Relaxed surfaces of Sb8Se3S9 (P-1)

Miller indices refer to the conventional cell with roughly a = 7.8 Å, b = 11.3 Å, c = 12.8 Å, alpha = 90.3°, beta = 107.7°, gamma = 90.0°. A slab's termination, or an adsorbate's site, needn't be the most stable one. Unless it was free, the lattice is the bulk crystal's, which may come from another functional.

A (001) slab (18 S, 16 Sb and 6 Se atoms), relaxed in r2SCAN+rVV10 with the first 13 atoms held:
40
Lattice="7.7462 0 0 0 11.2946 0 0 0 25.0736" pbc="T T F"
S 0.976 10.591 11.024
S 4.863 10.561 11.031
Sb 0.959 5.983 11.315
Sb 4.863 5.975 11.317
S 6.805 7.739 11.99
Se 2.9 7.805 12.098
Se 4.876 2.159 12.905
S 0.987 2.134 13.04
Sb 6.851 0.32 13.716
Sb 2.891 0.394 13.67
S 2.913 4.921 14.022
S 6.818 4.946 13.956
Se 4.858 9.753 14.77
Se 0.993 3.426 7.109
S 4.843 3.479 7.244
Sb 2.938 5.159 7.943
Sb 6.778 5.176 7.945
S 2.923 0.577 8.104
S 6.782 0.597 8.078
S 0.969 6.984 9.071
S 4.865 7.046 9.112
Sb 0.97 1.728 9.229
Sb 4.863 1.811 9.187
Sb 2.925 9.334 9.945
Sb 6.779 9.225 9.981
S 2.929 4.249 10.198
S 6.78 4.212 10.17
S 0.992 9.844 14.862
Sb 0.965 3.607 15.073
Sb 4.89 3.684 15.065
Sb 6.823 7.373 15.842
S 6.805 1.354 15.933
Sb 2.905 7.317 15.851
Se 2.937 1.416 16.06
S 4.877 6.169 16.939
S 0.979 6.154 16.998
Sb 0.945 10.767 17.104
Sb 4.908 10.687 17.158
S 6.809 9.017 17.822
Se 2.917 9.015 17.975

A (01-1) slab (36 S, 32 Sb and 12 Se atoms), relaxed in r2SCAN+rVV10:
80
Lattice="7.7462 0 0 3.8483 16.1437 0 0 0 31.6347" pbc="T T F"
S 8.68 11.153 7.238
S 4.84 11.217 7.301
Se 2.877 8.218 8.431
S 6.767 8.321 8.562
Sb 2.87 10.823 8.801
Sb 6.779 10.82 8.844
S 2.875 4.737 9.025
S 6.783 4.753 9.026
Sb 4.83 3.179 9.348
Sb 0.952 3.144 9.391
Sb 4.868 7.512 10.19
Sb 8.652 7.469 10.318
S 6.763 0.794 10.418
S 2.895 0.852 10.414
Sb 4.824 14.918 10.89
Sb 8.66 14.96 10.888
S 8.706 9.729 11.269
Se 4.816 9.871 11.264
Se 10.6 13.114 11.638
S 6.748 13.241 11.672
S 0.944 3.46 11.858
Se 4.844 3.606 11.915
Se 2.893 6.843 12.387
S 6.765 6.984 12.407
Sb 6.783 1.729 12.697
Sb 2.869 1.759 12.696
S 4.81 15.835 13.153
S 8.67 15.876 13.153
Sb 2.856 9.271 13.315
Sb 6.814 9.282 13.262
Sb 6.738 13.592 14.186
Sb 10.621 13.575 14.282
S 4.807 11.945 14.352
S 8.676 11.93 14.356
Sb 8.67 6.023 14.678
Sb 4.844 5.966 14.756
S 8.695 8.494 15.058
S 0.926 2.881 15.218
Se 4.836 8.569 15.162
S 4.832 2.905 15.286
S 2.865 5.817 16.349
S 6.77 5.842 16.417
Se 2.861 0.153 16.473
S 6.747 0.229 16.577
Sb 2.852 2.756 16.878
Sb 6.773 2.7 16.957
S 6.738 12.921 17.283
S 10.615 12.936 17.279
Sb 4.807 11.274 17.449
Sb 8.67 11.291 17.353
Sb 8.689 15.596 18.32
Sb 4.731 15.584 18.373
S 2.875 8.99 18.482
S 6.735 9.031 18.482
Sb 4.827 6.963 18.939
Sb 8.659 6.993 18.938
S 0.931 1.739 19.228
Se 4.803 1.879 19.248
Se 2.853 5.116 19.72
S 6.753 5.262 19.776
S 4.797 11.625 19.963
Se 8.691 11.752 19.996
Se 6.729 14.995 20.371
S 10.585 15.138 20.366
Sb 2.885 9.907 20.747
Sb 6.721 9.948 20.745
S 4.801 7.87 21.221
S 8.68 7.928 21.217
Sb 6.791 1.253 21.317
Sb 2.829 1.21 21.445
Sb 6.744 5.579 22.243
Sb 2.867 5.544 22.287
S 4.822 3.986 22.609
S 8.66 3.97 22.608
Sb 4.766 14.046 22.791
Sb 8.675 14.043 22.833
S 0.93 0.402 23.073
Se 4.82 0.505 23.204
S 6.705 13.65 24.334
S 10.612 13.713 24.396

A (01-2) slab (36 S, 32 Sb and 12 Se atoms), relaxed in r2SCAN+rVV10 with the first 38 atoms held:
80
Lattice="7.7462 0 0 3.8484 25.3339 0 0 0 27.0705" pbc="T T F"
Se 10.635 23.726 11.261
S 6.754 23.852 11.315
Sb 4.822 11.122 12.312
Sb 4.807 6.542 12.41
Sb 8.711 6.548 12.405
Sb 8.709 11.051 12.402
Se 6.748 4.564 12.548
S 2.907 4.672 12.614
S 6.779 8.599 12.625
S 2.88 8.655 12.633
S 2.883 12.691 12.739
S 6.771 12.714 12.719
S 8.675 19.08 12.739
S 4.833 19.088 12.808
Sb 2.953 0.436 12.854
Sb 6.74 0.391 12.929
Se 2.87 16.12 13.08
S 6.759 16.16 13.212
Sb 4.839 22.136 13.201
Sb 8.665 22.195 13.162
Sb 6.778 18.432 14.335
Sb 2.858 18.491 14.297
S 8.684 24.466 14.286
Se 4.827 24.507 14.417
Sb 4.855 14.902 14.568
Sb 8.641 14.857 14.643
S 10.61 21.539 14.689
S 0.965 2.602 14.759
S 4.824 2.579 14.778
S 6.768 21.547 14.759
S 8.714 6.638 14.865
S 4.816 6.694 14.872
S 8.688 10.621 14.883
Se 4.846 10.729 14.949
Sb 2.885 4.242 15.095
Sb 2.883 8.745 15.093
Sb 6.787 8.751 15.087
Sb 6.773 4.171 15.186
Sb 4.826 21.18 7.233
Se 6.752 14.526 7.348
Sb 4.809 16.526 7.314
Sb 8.719 16.491 7.305
Sb 8.695 21.131 7.265
S 6.778 22.766 7.445
S 10.617 22.755 7.425
S 2.9 14.649 7.463
S 2.89 18.607 7.501
S 6.761 18.551 7.489
S 4.824 4.122 7.73
S 0.979 4.173 7.824
Se 6.765 0.952 7.928
S 2.906 1.005 8.074
Sb 2.921 3.265 9.141
Sb 6.755 3.296 9.099
Sb 4.855 25.064 9.387
Sb 8.643 24.966 9.517
S 4.818 12.461 9.608
S 8.711 12.466 9.58
S 8.697 16.627 9.736
S 4.827 16.67 9.748
S 8.688 20.623 9.699
Se 4.836 20.743 9.798
Sb 2.878 14.099 9.921
Sb 6.774 18.692 9.938
Sb 2.862 18.765 9.942
Sb 6.775 14.06 9.96
S 4.844 1.499 11.08
Se 0.957 1.636 11.124
Se 2.891 13.575 16.345
S 8.681 16.689 16.253
Se 4.811 16.817 16.318
S 6.748 13.704 16.395
Sb 6.799 15.512 17.995
Sb 2.835 15.408 18.131
Sb 8.675 11.886 18.314
Sb 4.838 11.879 18.362
S 8.689 14.129 19.432
S 2.872 10.96 19.615
Se 4.826 14.211 19.591
S 6.767 11.002 19.7

A (012) slab (36 S, 32 Sb and 12 Se atoms), relaxed in r2SCAN+rVV10 with the first 38 atoms held:
80
Lattice="7.7462 0 0 3.8483 25.4533 0 0 0 26.932" pbc="T T F"
Sb 6.756 16.587 11.821
Sb 2.93 16.653 11.847
Sb 10.7 21.228 11.893
Sb 6.74 21.315 11.886
Se 8.706 19.09 11.983
Se 8.725 23.234 12.009
S 4.841 19.12 12.117
S 4.836 23.15 12.118
S 8.731 15.03 12.203
Sb 0.959 1.909 12.337
Sb 4.863 1.901 12.335
S 2.922 8.617 12.287
S 6.781 8.647 12.295
S 4.826 14.978 12.25
Sb 6.783 5.431 12.642
Sb 2.925 5.546 12.646
Se 8.744 11.587 12.601
S 4.839 11.596 12.728
S 6.805 3.164 13.738
Sb 8.719 9.214 13.819
Sb 4.861 9.329 13.824
Se 2.9 3.174 13.864
Sb 2.939 12.851 14.129
Sb 6.781 12.859 14.131
S 0.976 6.143 14.178
S 4.863 6.113 14.171
S 10.666 25.236 14.215
S 2.91 17.063 14.347
S 10.651 21.094 14.348
S 6.761 25.184 14.263
Se 6.768 16.98 14.457
Se 6.786 21.123 14.483
Sb 8.753 18.899 14.579
Sb 4.793 18.986 14.573
Sb 4.816 23.56 14.619
Sb 8.737 23.626 14.645
S 6.778 10.912 15.638
S 2.931 10.939 15.687
Se 0.99 1.333 7.448
S 6.774 23.591 7.367
S 10.627 23.608 7.357
S 4.845 1.34 7.591
Sb 4.827 24.465 8.687
Sb 8.701 24.527 8.685
Sb 2.945 2.59 8.964
Sb 6.779 2.622 8.991
S 2.924 0.799 10.602
S 6.785 0.786 10.566
S 0.969 3.752 10.718
S 4.863 3.778 10.769
S 4.858 13.914 15.908
S 8.721 13.899 15.868
Sb 2.904 1.046 17.025
Sb 6.825 1.098 17.031
Sb 6.845 5.795 17.04
Sb 2.887 5.875 17.036
Se 4.856 3.658 17.095
S 0.994 3.694 17.238
Se 4.871 7.829 17.183
S 8.736 7.75 17.284
S 4.827 24.884 17.403
S 8.726 24.927 17.356
Sb 4.864 12.034 17.463
Sb 8.699 12.056 17.478
Sb 6.791 15.602 17.779
Sb 2.919 15.659 17.781
S 6.8 13.34 18.845
Se 2.906 13.342 18.995
S 4.868 16.511 19.116
S 8.716 16.531 19.104
S 6.805 1.609 19.496
S 6.802 5.634 19.476
S 6.813 9.887 19.514
Se 2.919 1.534 19.637
Se 2.936 5.66 19.617
S 2.914 9.851 19.571
Sb 4.905 3.441 19.664
Sb 0.942 3.547 19.667
Sb 8.721 8.242 19.718
Sb 4.878 8.291 19.749
